Relaxed surfaces of CoNi3Te8 (P-3m1)

Miller indices refer to the conventional cell with roughly a = 3.8 Å, c = 21.0 Å. A slab's termination, or an adsorbate's site, needn't be the most stable one. Unless it was free, the lattice is the bulk crystal's, which may come from another functional.

A (0001) slab (1 Co, 3 Ni and 8 Te atoms), relaxed in r2SCAN+rVV10 with the first 6 atoms held:
12
Lattice="3.8337 0 0 -1.9169 3.3201 0 0 0 32.7658" pbc="T T F"
Te 1.917 1.107 12.43
Ni 0 0 13.732
Te 0 2.213 15.033
Te 1.917 1.107 17.725
Ni 0 0 19.033
Te 0 2.213 20.341
Te 1.917 1.107 7.104
Co 0 0 8.429
Te 0 2.213 9.661
Te 1.917 1.107 23.015
Ni 0 0 24.309
Te 0 2.213 25.638

A (10-13) slab (8 Co, 24 Ni and 64 Te atoms), relaxed in r2SCAN+rVV10:
96
Lattice="7.6674 0 0 1.9169 23.4757 0 0 0 26.3938" pbc="T T F"
Te 3.801 7.357 7.325
Te 7.594 7.377 7.305
Te 4.424 3.723 7.586
Te 5.813 1.018 7.836
Te 2.027 1.505 7.778
Te 7.37 4.167 7.921
Te 7.737 21.412 8.462
Te 1.897 18.468 8.692
Te 5.744 18.532 8.665
Te 3.629 21.475 8.715
Ni 1.861 7.937 8.784
Ni 5.706 7.968 8.813
Te 1.891 15.59 8.899
Te 5.727 15.484 8.98
Ni 7.692 1.963 9.314
Ni 3.989 1.915 9.372
Te 3.778 12.591 9.478
Te 7.656 12.577 9.489
Co 5.744 21.048 9.74
Te 3.769 8.871 10.143
Te 7.639 8.908 10.138
Co 3.812 19.299 10.149
Te 1.902 5.874 10.2
Te 5.753 5.938 10.248
Co 7.653 19.28 10.169
Ni 3.764 14.964 10.396
Ni 7.687 14.958 10.4
Te 2.05 23.257 10.717
Te 1.983 2.661 10.831
Te 5.819 23.289 10.802
Te 5.848 2.622 10.973
Ni 1.886 13.127 11.117
Ni 5.705 13.176 11.071
Te 3.834 17.215 11.64
Te 7.662 17.21 11.642
Ni 3.795 6.739 11.684
Ni 7.674 6.751 11.68
Te 1.901 19.975 11.708
Te 5.759 19.941 11.881
Ni 1.971 0.534 12.337
Ni 5.796 0.514 12.392
Te 1.9 10.951 12.481
Te 5.7 11.033 12.499
Te 3.789 13.856 12.668
Te 7.627 13.859 12.673
Te 5.72 7.52 13.14
Te 3.841 4.649 13.202
Te 1.91 7.557 13.191
Co 5.748 17.797 13.217
Co 1.919 17.885 13.177
Te 7.698 4.687 13.254
Te 3.879 21.826 13.726
Te 7.708 21.823 13.72
Te 7.719 1.174 13.895
Te 3.851 1.255 13.913
Ni 7.622 11.692 14.002
Ni 3.78 11.673 14.057
Te 1.908 15.741 14.513
Ni 1.955 5.467 14.709
Ni 5.744 5.455 14.714
Te 5.766 15.707 14.686
Te 3.834 18.467 14.754
Te 7.673 18.472 14.752
Ni 1.962 22.506 15.322
Ni 5.781 22.555 15.276
Te 7.57 9.584 15.421
Te 3.767 9.546 15.563
Te 1.848 12.393 15.592
Te 5.618 12.425 15.677
Ni 3.904 20.718 15.998
Ni 7.648 20.724 15.994
Te 7.665 6.269 16.145
Te 3.849 6.333 16.194
Co 3.856 16.383 16.245
Co 7.682 16.402 16.225
Te 1.981 3.336 16.251
Te 5.779 3.298 16.256
Co 1.923 14.634 16.654
Te 3.89 23.091 16.916
Te 7.679 23.105 16.905
Ni 1.762 10.292 17.022
Ni 5.726 10.243 17.08
Te 1.94 20.198 17.414
Te 5.777 20.092 17.494
Ni 7.712 4.238 17.581
Ni 3.89 4.269 17.609
Te 4.038 14.207 17.679
Te 1.923 17.15 17.729
Te 5.77 17.214 17.702
Te 7.598 14.27 17.932
Te 6.048 8.04 18.473
Te 3.724 10.702 18.615
Te 7.605 11.188 18.558
Te 1.326 8.483 18.808
Te 1.949 4.85 19.069
Te 5.824 4.829 19.089

A (01-14) slab (4 Co, 12 Ni and 32 Te atoms), relaxed in r2SCAN+rVV10:
48
Lattice="3.8337 0 0 0 25.0653 0 0 0 23.2346" pbc="T T F"
Te 1.917 24.618 6.932
Te 0 5.741 7.116
Te 1.917 11.989 7.192
Te 0 18.366 7.273
Ni 0 1.029 7.51
Te 1.917 2.668 7.516
Ni 1.917 7.267 7.589
Te 0 8.914 7.571
Te 1.917 15.164 7.641
Te 0 21.566 7.621
Ni 0 13.515 7.66
Co 1.917 19.881 7.698
Te 0 1.044 9.984
Ni 1.917 2.721 10.146
Te 1.917 7.321 10.079
Te 0 13.599 10.147
Te 1.917 19.922 10.094
Ni 0 8.997 10.199
Co 0 21.564 10.223
Ni 1.917 15.271 10.267
Te 0 4.389 10.373
Te 1.917 10.671 10.427
Te 0 16.951 10.471
Te 1.917 23.238 10.483
Te 1.917 2.837 12.763
Te 0 9.117 12.808
Te 0 21.615 12.752
Te 1.917 15.399 12.862
Ni 0 4.517 12.968
Ni 1.917 10.791 13.035
Co 1.917 23.289 13.011
Te 1.917 6.189 13.088
Ni 0 17.067 13.089
Te 0 24.932 13.14
Te 0 12.467 13.156
Te 1.917 18.744 13.251
Co 0 24.972 15.537
Te 0 4.624 15.594
Ni 1.917 6.273 15.575
Ni 0 12.521 15.646
Te 1.917 23.287 15.614
Te 1.917 10.874 15.664
Te 0 17.12 15.718
Ni 1.917 18.759 15.725
Te 1.917 1.422 15.961
Te 0 7.799 16.043
Te 1.917 14.047 16.119
Te 0 20.236 16.303

A (01-18) slab (5 Co, 15 Ni and 40 Te atoms), relaxed in r2SCAN+rVV10:
60
Lattice="3.8337 0 0 0 34.0202 0 0 0 23.2276" pbc="T T F"
Te 1.917 4.884 7.056
Te 1.917 13.41 7.108
Te 1.917 30.547 7.122
Te 1.917 21.953 7.188
Te 1.917 1.724 7.544
Ni 0 3.319 7.594
Te 1.917 10.235 7.696
Ni 0 11.845 7.663
Ni 0 20.393 7.747
Te 1.917 18.787 7.779
Te 1.917 27.405 7.783
Co 0 28.982 7.772
Te 0 7.563 9.126
Te 0 16.109 9.199
Te 0 33.158 9.208
Te 0 24.657 9.265
Ni 1.917 5.886 9.488
Ni 1.917 14.423 9.551
Ni 1.917 22.968 9.628
Co 1.917 31.461 9.561
Te 0 4.247 9.882
Te 0 12.797 9.959
Te 0 21.343 10.045
Te 0 29.881 9.993
Te 1.917 10.126 11.208
Te 1.917 1.647 11.322
Te 1.917 18.678 11.274
Te 1.917 27.218 11.348
Ni 0 8.468 11.536
Co 0 0 11.614
Ni 0 17.01 11.614
Ni 0 25.552 11.692
Te 1.917 6.802 11.88
Te 1.917 32.373 11.906
Te 1.917 15.343 11.953
Te 1.917 23.894 12.02
Te 0 4.139 13.235
Te 0 12.677 13.183
Te 0 21.224 13.269
Te 0 29.773 13.346
Ni 1.917 11.053 13.6
Co 1.917 2.56 13.667
Ni 1.917 19.597 13.677
Ni 1.917 28.134 13.739
Te 0 0.862 14.02
Te 0 9.363 13.962
Te 0 17.911 14.029
Te 0 26.457 14.101
Te 1.917 6.615 15.445
Te 1.917 15.233 15.449
Co 0 5.038 15.456
Ni 0 13.627 15.481
Te 1.917 23.785 15.532
Ni 0 22.175 15.565
Ni 0 30.701 15.633
Te 1.917 32.296 15.684
Te 1.917 12.068 16.039
Te 1.917 3.473 16.106
Te 1.917 20.611 16.119
Te 1.917 29.136 16.171

A (0 1 -1 12) slab (7 Co, 21 Ni and 56 Te atoms), relaxed in r2SCAN+rVV10:
84
Lattice="3.8337 0 0 0 45.1577 0 0 0 24.9148" pbc="T T F"
Te 1.917 3.964 7.065
Te 0 15.246 7.174
Te 0 38.093 7.245
Te 1.917 26.626 7.265
Ni 0 2.535 7.874
Ni 1.917 13.834 8.02
Te 1.917 0.968 8.132
Ni 0 25.215 8.113
Co 1.917 36.658 8.133
Te 0 12.259 8.307
Te 1.917 23.639 8.394
Te 0 35.107 8.45
Te 0 6.946 8.532
Te 1.917 18.311 8.596
Te 0 29.688 8.673
Te 1.917 40.994 8.704
Ni 1.917 5.379 9.253
Ni 0 16.733 9.326
Ni 1.917 28.114 9.41
Co 0 39.43 9.469
Te 0 3.854 9.975
Te 1.917 15.236 10.077
Te 1.917 9.932 10.155
Te 0 21.328 10.203
Te 0 26.618 10.172
Te 1.917 37.945 10.163
Te 0 43.917 10.222
Te 1.917 32.705 10.266
Ni 0 8.312 10.738
Ni 1.917 19.703 10.792
Ni 0 31.086 10.868
Co 1.917 42.355 10.877
Te 1.917 6.756 11.384
Te 0 18.158 11.442
Te 1.917 29.543 11.519
Te 0 40.837 11.542
Te 1.917 1.548 11.835
Te 0 12.809 11.814
Te 1.917 24.192 11.888
Te 0 35.552 11.95
Ni 1.917 11.21 12.383
Co 0 0 12.457
Ni 0 22.579 12.457
Ni 1.917 33.948 12.532
Te 0 9.605 12.965
Te 1.917 20.966 13.027
Te 0 32.349 13.101
Te 1.917 43.609 13.08
Te 0 4.321 13.373
Te 1.917 15.615 13.396
Te 0 26.999 13.473
Te 1.917 38.402 13.531
Co 1.917 2.802 14.037
Ni 0 14.072 14.047
Ni 1.917 25.455 14.123
Ni 0 36.846 14.177
Te 1.917 12.452 14.648
Te 0 1.241 14.693
Te 0 18.54 14.742
Te 0 23.83 14.711
Te 1.917 7.213 14.752
Te 1.917 29.921 14.838
Te 1.917 35.226 14.76
Te 0 41.303 14.94
Co 0 5.728 15.446
Ni 1.917 17.044 15.505
Ni 0 28.424 15.589
Ni 1.917 39.779 15.661
Te 1.917 4.164 16.211
Te 0 15.47 16.242
Te 1.917 26.847 16.319
Te 0 38.211 16.383
Te 0 10.05 16.465
Te 1.917 21.519 16.521
Te 0 32.899 16.608
Co 1.917 8.499 16.782
Ni 0 19.943 16.802
Te 1.917 44.19 16.783
Ni 1.917 31.324 16.895
Ni 0 42.623 17.04
Te 0 7.065 17.67
Te 1.917 18.531 17.65
Te 0 29.911 17.741
Te 1.917 41.194 17.85

A (01-11) slab (8 Co, 24 Ni and 64 Te atoms), relaxed in r2SCAN+rVV10:
96
Lattice="3.8337 0 0 0 43.0313 0 0 0 27.5224" pbc="T T F"
Te 0 14.455 7.262
Te 1.917 36.131 7.338
Te 0 22.762 7.801
Te 0 9.318 8.15
Te 1.917 30.975 8.088
Ni 1.917 15.795 8.175
Ni 0 37.452 8.273
Te 1.917 1.567 8.376
Te 1.917 25.946 8.42
Te 0 4.188 8.71
Te 0 17.361 8.663
Te 1.917 39.009 8.795
Ni 1.917 10.689 9.007
Co 1.917 23.548 8.977
Ni 0 32.31 8.997
Te 0 12.258 9.502
Te 1.917 33.861 9.534
Ni 0 27.106 9.586
Te 1.917 20.473 9.661
Ni 1.917 5.475 9.786
Te 0 42.086 9.777
Te 1.917 28.624 10.224
Te 0 7.022 10.329
Co 0 22.036 10.267
Co 1.917 0.522 10.607
Te 1.917 15.192 10.617
Te 0 36.794 10.697
Ni 0 16.759 11.218
Ni 1.917 38.347 11.325
Te 1.917 9.949 11.42
Te 1.917 23.537 11.352
Te 0 31.502 11.388
Te 0 1.919 11.525
Te 1.917 18.333 11.922
Te 0 26.227 11.954
Te 0 39.912 12.037
Ni 1.917 32.96 12.142
Te 1.917 4.679 12.168
Ni 0 11.417 12.151
Te 0 21.14 12.764
Ni 1.917 27.609 12.839
Te 1.917 12.925 12.865
Te 0 34.454 12.89
Ni 0 6.112 12.962
Te 1.917 42.623 12.981
Te 0 16.033 13.72
Co 1.917 22.551 13.654
Te 0 29.016 13.712
Te 1.917 7.532 13.803
Te 1.917 37.58 13.811
Co 0 1.014 13.868
Te 0 23.973 14.542
Ni 1.917 17.453 14.56
Te 1.917 32.142 14.632
Te 0 10.64 14.657
Ni 0 38.987 14.684
Te 1.917 2.425 14.759
Ni 1.917 12.148 15.372
Te 0 18.886 15.355
Ni 0 33.636 15.38
Te 1.917 26.685 15.485
Te 0 5.232 15.6
Te 1.917 40.369 15.568
Te 1.917 21.646 15.998
Te 0 13.616 16.103
Te 1.917 35.094 16.134
Te 0 0.028 16.17
Ni 0 28.249 16.198
Ni 1.917 6.806 16.305
Te 1.917 29.803 16.825
Te 0 8.373 16.906
Co 0 23.043 16.915
Te 1.917 16.543 17.193
Co 1.917 1.529 17.255
Te 0 37.973 17.299
Ni 0 18.09 17.737
Te 1.917 24.51 17.746
Te 0 3.092 17.861
Ni 1.917 39.49 17.937
Te 1.917 11.307 18.02
Te 0 32.735 17.988
Co 0 0.017 18.545
Ni 0 12.876 18.515
Ni 1.917 34.286 18.526
Te 0 27.588 18.727
Te 1.917 19.377 18.812
Te 1.917 6.204 18.859
Te 0 21.998 19.146
Te 0 40.65 19.103
Ni 1.917 29.145 19.25
Ni 0 7.77 19.347
Te 1.917 14.247 19.373
Te 0 35.621 19.434
Te 1.917 0.803 19.721
Te 0 30.465 20.185
Te 1.917 9.11 20.26

A (01-16) slab (5 Co, 15 Ni and 40 Te atoms), relaxed in r2SCAN+rVV10:
60
Lattice="3.8337 0 0 0 29.133 0 0 0 26.5555" pbc="T T F"
Te 1.917 2.485 7.211
Te 1.917 5.677 7.157
Ni 0 4.052 7.445
Te 0 28.676 8.312
Te 1.917 10.694 8.447
Te 1.917 13.903 8.361
Te 0 25.449 8.598
Ni 0 12.281 8.693
Co 1.917 27.029 8.678
Te 0 7.976 9.534
Te 1.917 22.274 9.468
Te 1.917 19.062 9.634
Ni 1.917 6.249 9.693
Ni 0 20.658 9.808
Te 0 4.576 9.864
Co 0 0.041 10.849
Te 1.917 1.755 10.782
Te 0 16.274 10.766
Ni 1.917 14.559 10.904
Te 1.917 27.539 11.026
Te 0 12.9 11.104
Te 0 24.619 11.894
Te 1.917 10.161 12.042
Ni 1.917 22.918 12.012
Ni 0 8.491 12.081
Te 1.917 6.806 12.174
Te 0 21.25 12.227
Te 0 3.934 13.233
Te 1.917 18.529 13.155
Te 0 0.607 13.323
Co 1.917 2.27 13.278
Ni 0 16.837 13.278
Te 1.917 15.145 13.401
Te 0 12.423 14.329
Te 1.917 26.867 14.381
Ni 1.917 10.756 14.543
Te 1.917 23.512 14.513
Ni 0 25.183 14.475
Te 0 9.055 14.661
Te 1.917 6.134 15.53
Te 0 20.773 15.452
Co 0 4.5 15.706
Ni 1.917 19.114 15.651
Te 1.917 2.785 15.774
Te 0 17.399 15.789
Ni 0 13.015 16.748
Te 0 29.097 16.691
Te 1.917 14.611 16.921
Ni 1.917 27.424 16.863
Te 0 25.697 17.022
Te 1.917 11.399 17.088
Co 1.917 6.644 17.878
Ni 0 21.393 17.862
Te 0 8.224 17.957
Te 1.917 22.979 18.109
Te 0 4.998 18.243
Te 1.917 19.771 18.195
Ni 0 0.489 19.11
Te 1.917 2.055 19.345
Te 1.917 27.997 19.399

A (0001) slab (1 Co, 3 Ni and 8 Te atoms), relaxed in r2SCAN+rVV10 with the first 6 atoms held:
12
Lattice="3.8337 0 0 -1.9169 3.3201 0 0 0 32.8261" pbc="T T F"
Te 1.917 1.107 12.438
Ni 0 0 13.739
Te 0 2.213 15.041
Te 1.917 1.107 17.793
Co 0 0 19.067
Te 0 2.213 20.341
Te 1.917 1.107 7.081
Ni 0 0 8.411
Te 0 2.213 9.7
Te 1.917 1.107 23.105
Ni 0 0 24.398
Te 0 2.213 25.714
